Relaxed structures from a DFT study of Sc on Al's site at the I2 stacking fault on (0001) in AlN (P63mc)

They can include metastable forms and reference structures, such as a clean host or a free molecule. Learned potentials proposed many of the starting structures, and made any amorphous part.

A guest at one site (Al119N120Sc), relaxed in r2SCAN:
240
Lattice="9.3213 -5.3817 0 0 10.7633 0 -1.5536 -0.8969 24.9637" pbc="T T T"
Al 3.107 -0.014 -0.002
N 4.66 -2.693 1.872
N 7.765 -2.69 1.872
N 0.001 0.001 1.87
N 3.107 -0.012 1.888
N 6.212 0.001 1.87
N 1.542 2.697 1.888
N 4.671 2.697 1.888
N 7.769 2.692 1.872
N -0.002 5.383 1.872
N 3.107 5.38 1.87
N 6.216 5.383 1.872
N 1.553 8.071 1.872
Al 6.214 -3.588 2.467
Al 1.55 -0.901 2.473
Al 4.663 -0.901 2.473
Al 7.766 -0.896 2.467
Al -0.005 1.794 2.473
Al 3.107 1.794 2.455
Al 6.218 1.794 2.473
Al 1.551 4.489 2.473
Al 4.662 4.489 2.473
Al 7.768 4.486 2.467
Al -0.001 7.176 2.467
Al 3.107 7.175 2.467
N 6.214 -3.588 4.363
N 1.551 -0.898 4.366
N 4.663 -0.898 4.366
N 7.768 -0.897 4.363
N -0.003 1.793 4.366
N 3.107 1.794 4.357
N 6.216 1.793 4.366
N 1.553 4.488 4.366
N 4.66 4.488 4.366
N 7.767 4.485 4.363
N 0 7.176 4.363
N 3.107 7.176 4.363
Al 4.66 -2.692 4.959
Al 7.766 -2.69 4.959
Al -0.002 0 4.96
Al 3.107 0.001 4.954
Al 6.215 0 4.96
Al 1.554 2.691 4.954
Al 4.659 2.691 4.954
Al 7.768 2.691 4.959
Al -0.001 5.382 4.959
Al 3.107 5.383 4.96
Al 6.214 5.382 4.959
Al 1.553 8.072 4.959
N 4.66 -2.691 6.853
N 7.767 -2.69 6.853
N -0.001 0 6.854
N 3.107 0 6.851
N 6.214 0 6.854
N 1.553 2.691 6.851
N 4.66 2.691 6.851
N 7.768 2.691 6.853
N -0.001 5.382 6.853
N 3.107 5.382 6.854
N 6.214 5.382 6.853
N 1.553 8.072 6.853
Al 6.214 -3.588 7.448
Al 1.554 -0.897 7.446
Al 4.66 -0.897 7.446
Al 7.767 -0.897 7.448
Al 0 1.794 7.446
Al 3.107 1.794 7.445
Al 6.213 1.795 7.446
Al 1.553 4.484 7.446
Al 4.66 4.484 7.446
Al 7.768 4.485 7.448
Al 0 7.176 7.448
Al 3.107 7.176 7.448
N 6.214 -3.587 9.342
N 1.553 -0.897 9.342
N 4.66 -0.897 9.342
N 7.767 -0.897 9.342
N 0 1.794 9.342
N 3.107 1.794 9.341
N 6.214 1.795 9.341
N 1.553 4.484 9.342
N 4.661 4.485 9.341
N 7.768 4.485 9.343
N 0 7.175 9.342
N 3.106 7.175 9.342
Al 4.66 -2.69 9.936
Al 7.767 -2.691 9.936
Al 0 0 9.937
Al 3.106 0 9.937
Al 6.213 0.001 9.935
Al 1.553 2.691 9.937
Al 4.66 2.691 9.935
Al 7.768 2.691 9.936
Al 0 5.381 9.936
Al 3.107 5.381 9.935
Al 6.214 5.382 9.936
Al 1.553 8.073 9.936
N 4.659 -2.69 11.843
N 7.767 -2.691 11.844
N 0 0 11.845
N 3.106 0.001 11.845
N 6.213 0.001 11.843
N 1.553 2.69 11.845
N 4.66 2.691 11.843
N 7.768 2.691 11.843
N -0.001 5.381 11.843
N 3.107 5.381 11.843
N 6.215 5.383 11.843
N 1.553 8.073 11.844
Al 6.213 -1.793 12.448
Al 7.767 0.897 12.448
Al 6.214 3.588 12.448
Al 1.553 6.278 12.448
Al 4.66 6.279 12.448
Al 7.768 -4.484 12.451
Al 3.106 -1.793 12.451
Al 1.553 0.897 12.453
Al 4.659 0.898 12.451
Al -0.001 3.587 12.451
Al 3.107 3.587 12.451
Al 0 8.97 12.451
N 7.769 -4.483 14.359
N 3.105 -1.793 14.359
N 6.213 -1.793 14.353
N 1.553 0.897 14.361
N 4.659 0.898 14.359
N 7.767 0.897 14.354
N -0.001 3.586 14.359
N 3.107 3.586 14.359
N 6.214 3.588 14.353
N 1.553 6.278 14.353
N 4.66 6.279 14.354
N 0.001 8.97 14.359
Al 6.213 -3.586 14.96
Al 1.553 -0.895 14.969
Al 4.661 -0.897 14.96
Al 7.766 -0.897 14.96
Al 0.001 1.793 14.969
Al 3.105 1.793 14.969
Al 6.215 1.795 14.96
Al 1.553 4.486 14.96
Al 4.662 4.485 14.96
Al 7.766 4.484 14.96
Al 0 7.174 14.96
Al 3.106 7.174 14.96
N 6.212 -3.586 16.853
N 1.553 -0.894 16.87
N 4.663 -0.898 16.852
N 7.765 -0.896 16.853
N 0.002 1.792 16.87
N 3.104 1.792 16.87
N 6.215 1.796 16.853
N 1.553 4.488 16.852
N 4.663 4.486 16.853
N 7.765 4.483 16.852
N 0 7.173 16.853
N 3.106 7.173 16.853
Al 7.76 -4.488 17.446
Al 3.113 -1.798 17.446
Al 4.667 0.894 17.446
Al 7.767 0.897 17.449
Al -0.001 3.595 17.446
Al 3.107 3.595 17.446
Al 4.66 6.279 17.449
Al -0.007 8.965 17.446
Al 6.214 -1.794 17.452
Al 1.553 0.897 17.478
Al 6.213 3.588 17.452
Al 1.553 6.28 17.452
N 7.752 -4.49 19.336
N 3.119 -1.804 19.336
N 6.214 -1.794 19.349
N 4.675 0.892 19.336
N 7.767 0.897 19.342
N -0.003 3.604 19.336
N 3.109 3.604 19.336
N 6.213 3.588 19.349
N 1.553 6.28 19.349
N 4.66 6.279 19.342
N -0.013 8.96 19.336
N 1.553 0.897 19.403
Al 6.206 -3.587 19.945
Al 1.553 -0.939 19.923
Al 4.66 -0.897 19.943
Al 7.763 -0.891 19.945
Al -0.038 1.815 19.923
Al 3.143 1.815 19.923
Al 6.221 1.795 19.945
Al 1.553 4.485 19.943
Al 4.665 4.491 19.945
Al 7.767 4.485 19.943
Al -0.004 7.169 19.945
Al 3.109 7.169 19.945
N 6.184 -3.578 21.842
N 1.553 -1.056 21.794
N 4.652 -0.892 21.844
N 7.745 -0.876 21.842
N 6.243 1.803 21.842
N -0.139 1.874 21.794
N 3.245 1.874 21.794
N 1.553 4.476 21.845
N 4.682 4.506 21.842
N 7.775 4.49 21.844
N -0.007 7.146 21.842
N 3.113 7.146 21.842
Al 7.725 -4.474 22.439
Al 3.118 -1.835 22.439
Al 6.207 -1.79 22.439
Sc 1.553 0.897 22.381
Al 4.702 0.908 22.439
Al 7.767 0.897 22.447
Al -0.031 3.619 22.439
Al 3.137 3.619 22.439
Al 6.22 3.592 22.439
Al 1.553 6.271 22.439
Al 4.66 6.279 22.447
Al -0.012 8.928 22.439
N 7.763 -4.482 24.34
N 3.107 -1.798 24.34
N 6.212 -1.793 24.339
N 4.664 0.899 24.34
N 7.767 0.897 24.345
N -0.004 3.59 24.34
N 3.11 3.59 24.34
N 6.215 3.589 24.339
N 1.553 6.277 24.339
N 4.66 6.279 24.345
N -0.001 8.965 24.34
N 1.553 0.897 24.449
Al 6.211 -3.585 24.94
Al -1.552 -0.896 24.936
Al 4.658 -0.896 24.936
Al 7.764 -0.895 24.94
Al 6.217 1.797 24.94
Al 1.553 4.483 24.936
Al 4.664 4.486 24.94
Al 0 7.172 24.94
Al 3.106 7.172 24.94
Al -0.013 1.801 24.961
Al 3.119 1.801 24.961

A guest at one site (Al119N120Sc), relaxed in r2SCAN:
240
Lattice="9.3213 -5.3817 0 0 10.7633 0 -1.5536 -0.8969 24.9637" pbc="T T T"
N 4.663 -2.692 1.867
N 7.768 -2.686 1.867
N 3.111 -0.002 1.867
N 6.214 0 1.872
N 1.554 2.695 1.868
N 4.659 2.69 1.867
N 7.764 2.689 1.867
N 0 5.384 1.867
N 3.107 5.382 1.872
N 6.21 5.38 1.867
N 1.557 8.07 1.867
N 0 0 1.976
Al 6.216 -3.589 2.464
Al 1.566 -0.904 2.489
Al 4.664 -0.899 2.468
Al 7.768 -0.893 2.468
Al 0 1.808 2.489
Al 3.106 1.793 2.464
Al 6.211 1.793 2.468
Al 1.553 4.489 2.468
Al 4.658 4.482 2.468
Al 7.755 4.478 2.489
Al 0 7.178 2.463
Al 3.111 7.174 2.468
N 6.216 -3.588 4.362
N 1.565 -0.903 4.379
N 4.663 -0.898 4.363
N 7.768 -0.895 4.363
N 0 1.807 4.379
N 3.106 1.793 4.362
N 6.213 1.793 4.363
N 1.554 4.487 4.363
N 4.659 4.484 4.363
N 7.757 4.479 4.379
N 0 7.177 4.362
N 3.109 7.175 4.363
Al 0 0 4.947
Al 4.662 -2.691 4.958
Al 7.765 -2.687 4.964
Al 3.112 0.001 4.964
Al 6.214 0 4.958
Al 1.556 2.695 4.964
Al 4.66 2.69 4.958
Al 7.766 2.687 4.964
Al 0 5.383 4.958
Al 3.107 5.382 4.958
Al 6.21 5.382 4.964
Al 1.556 8.068 4.964
N 0 0 6.849
N 4.661 -2.691 6.854
N 7.766 -2.689 6.857
N 3.11 0.002 6.857
N 6.214 0 6.854
N 1.556 2.692 6.857
N 4.661 2.691 6.854
N 7.768 2.688 6.857
N 0 5.382 6.854
N 3.107 5.382 6.854
N 6.212 5.383 6.857
N 1.554 8.07 6.857
Al 1.553 -0.896 7.445
Al 4.662 -0.897 7.45
Al 7.768 -0.896 7.45
Al 0 1.793 7.445
Al 6.214 1.793 7.45
Al 1.554 4.486 7.45
Al 4.66 4.485 7.45
Al 7.769 4.485 7.445
Al 3.108 7.175 7.45
Al 6.213 -3.587 7.451
Al 3.108 1.795 7.451
Al 0 7.174 7.451
N 6.214 -3.587 9.345
N 1.554 -0.897 9.342
N 4.661 -0.897 9.345
N 7.768 -0.896 9.345
N 0 1.794 9.342
N 3.108 1.794 9.345
N 6.214 1.794 9.345
N 1.554 4.486 9.345
N 4.66 4.484 9.345
N 7.768 4.485 9.342
N 0 7.175 9.345
N 3.108 7.176 9.345
Al 4.661 -2.691 9.94
Al 7.768 -2.691 9.938
Al 0 0 9.937
Al 3.107 0 9.938
Al 6.214 0 9.939
Al 1.553 2.691 9.938
Al 4.661 2.691 9.94
Al 7.768 2.691 9.938
Al 0 5.382 9.94
Al 3.107 5.382 9.939
Al 6.215 5.381 9.938
Al 1.554 8.073 9.938
N 4.661 -2.691 11.847
N 7.768 -2.691 11.846
N 0 0 11.845
N 3.107 0 11.846
N 6.215 0 11.847
N 1.554 2.691 11.846
N 4.661 2.691 11.847
N 7.768 2.691 11.846
N 0 5.382 11.847
N 3.107 5.382 11.847
N 6.214 5.382 11.846
N 1.553 8.073 11.846
Al 7.768 -4.485 12.452
Al 3.107 -1.793 12.452
Al 6.215 -1.794 12.452
Al 1.553 0.897 12.452
Al 4.661 0.897 12.452
Al 7.768 0.898 12.453
Al 0 3.587 12.452
Al 3.107 3.588 12.452
Al 6.215 3.588 12.453
Al 1.553 6.279 12.452
Al 4.661 6.278 12.453
Al 0 8.97 12.452
N 7.768 -4.485 14.36
N 3.107 -1.793 14.359
N 6.214 -1.795 14.359
N 1.553 0.897 14.36
N 4.661 0.897 14.359
N 7.768 0.898 14.36
N 0 3.587 14.359
N 3.108 3.588 14.359
N 6.215 3.588 14.36
N 1.553 6.279 14.359
N 4.662 6.278 14.36
N -0.001 8.97 14.36
Al 6.215 -3.588 14.966
Al 1.553 -0.897 14.966
Al 4.661 -0.897 14.963
Al 7.768 -0.897 14.963
Al -0.001 1.793 14.966
Al 3.107 1.794 14.963
Al 6.214 1.795 14.966
Al 1.554 4.485 14.963
Al 4.662 4.484 14.966
Al 7.768 4.485 14.967
Al 0 7.177 14.966
Al 3.107 7.176 14.963
N 6.216 -3.589 16.861
N 1.552 -0.898 16.861
N 4.661 -0.897 16.856
N 7.768 -0.896 16.856
N -0.002 1.793 16.861
N 3.107 1.794 16.855
N 6.214 1.796 16.861
N 1.554 4.485 16.856
N 4.662 4.484 16.861
N 7.768 4.485 16.863
N 0 7.178 16.861
N 3.108 7.176 16.856
Al 7.768 -4.487 17.46
Al 3.108 -1.795 17.45
Al 6.215 -1.793 17.45
Al 1.555 0.898 17.45
Al 4.659 0.897 17.45
Al 7.768 0.896 17.45
Al 0 3.589 17.45
Al 3.106 3.587 17.45
Al 6.216 3.589 17.46
Al 1.555 6.279 17.45
Al 4.66 6.279 17.45
Al -0.002 8.971 17.46
N 3.109 -1.796 19.344
N 6.215 -1.791 19.344
N 1.556 0.898 19.343
N 4.658 0.896 19.344
N 7.768 0.894 19.343
N -0.001 3.59 19.344
N 3.105 3.586 19.344
N 1.556 6.278 19.344
N 4.658 6.28 19.343
N 7.768 -4.488 19.361
N 6.217 3.59 19.361
N -0.003 8.971 19.361
Al 6.208 -3.583 19.937
Al 1.56 -0.894 19.937
Al 4.661 -0.897 19.94
Al 7.768 -0.898 19.943
Al 0.006 1.798 19.937
Al 3.108 1.794 19.943
Al 6.214 1.787 19.937
Al 1.554 4.485 19.94
Al 4.654 4.488 19.937
Al 0.001 7.168 19.937
Al 3.107 7.176 19.943
Al 7.768 4.485 19.969
N 6.202 -3.578 21.827
N 1.569 -0.891 21.827
N 4.661 -0.897 21.833
N 7.768 -0.898 21.84
N 0.012 1.804 21.827
N 3.108 1.794 21.84
N 6.212 1.778 21.827
N 1.554 4.485 21.833
N 4.646 4.49 21.827
N 0.003 7.16 21.827
N 3.106 7.176 21.84
N 7.768 4.485 21.895
Al 7.768 -4.442 22.414
Al 3.115 -1.795 22.436
Al 6.211 -1.787 22.436
Al 1.554 0.897 22.435
Al 4.656 0.891 22.436
Al 7.768 0.897 22.434
Al 0.003 3.595 22.436
Al 3.1 3.587 22.436
Al 6.177 3.567 22.414
Al 1.558 6.273 22.436
Al 4.66 6.279 22.435
Al 0.037 8.948 22.414
N 7.768 -4.325 24.286
N 3.137 -1.803 24.333
N 6.207 -1.764 24.333
N 1.546 0.892 24.336
N 4.638 0.876 24.333
N 7.768 0.906 24.336
N 6.076 3.508 24.285
N 0.007 3.618 24.333
N 3.078 3.579 24.333
N 1.576 6.258 24.333
N 4.669 6.274 24.336
N 0.138 8.89 24.285
Al 6.203 -3.546 24.931
Al 1.596 -0.908 24.931
Al 4.661 -0.897 24.939
Al 7.768 -0.889 24.931
Al 0.012 1.836 24.931
Al 3.101 1.79 24.931
Al 6.184 1.763 24.931
Al 1.554 4.485 24.939
Al 4.619 4.474 24.931
Sc 7.768 4.485 24.872
Al 0.03 7.145 24.931
Al 3.114 7.172 24.931
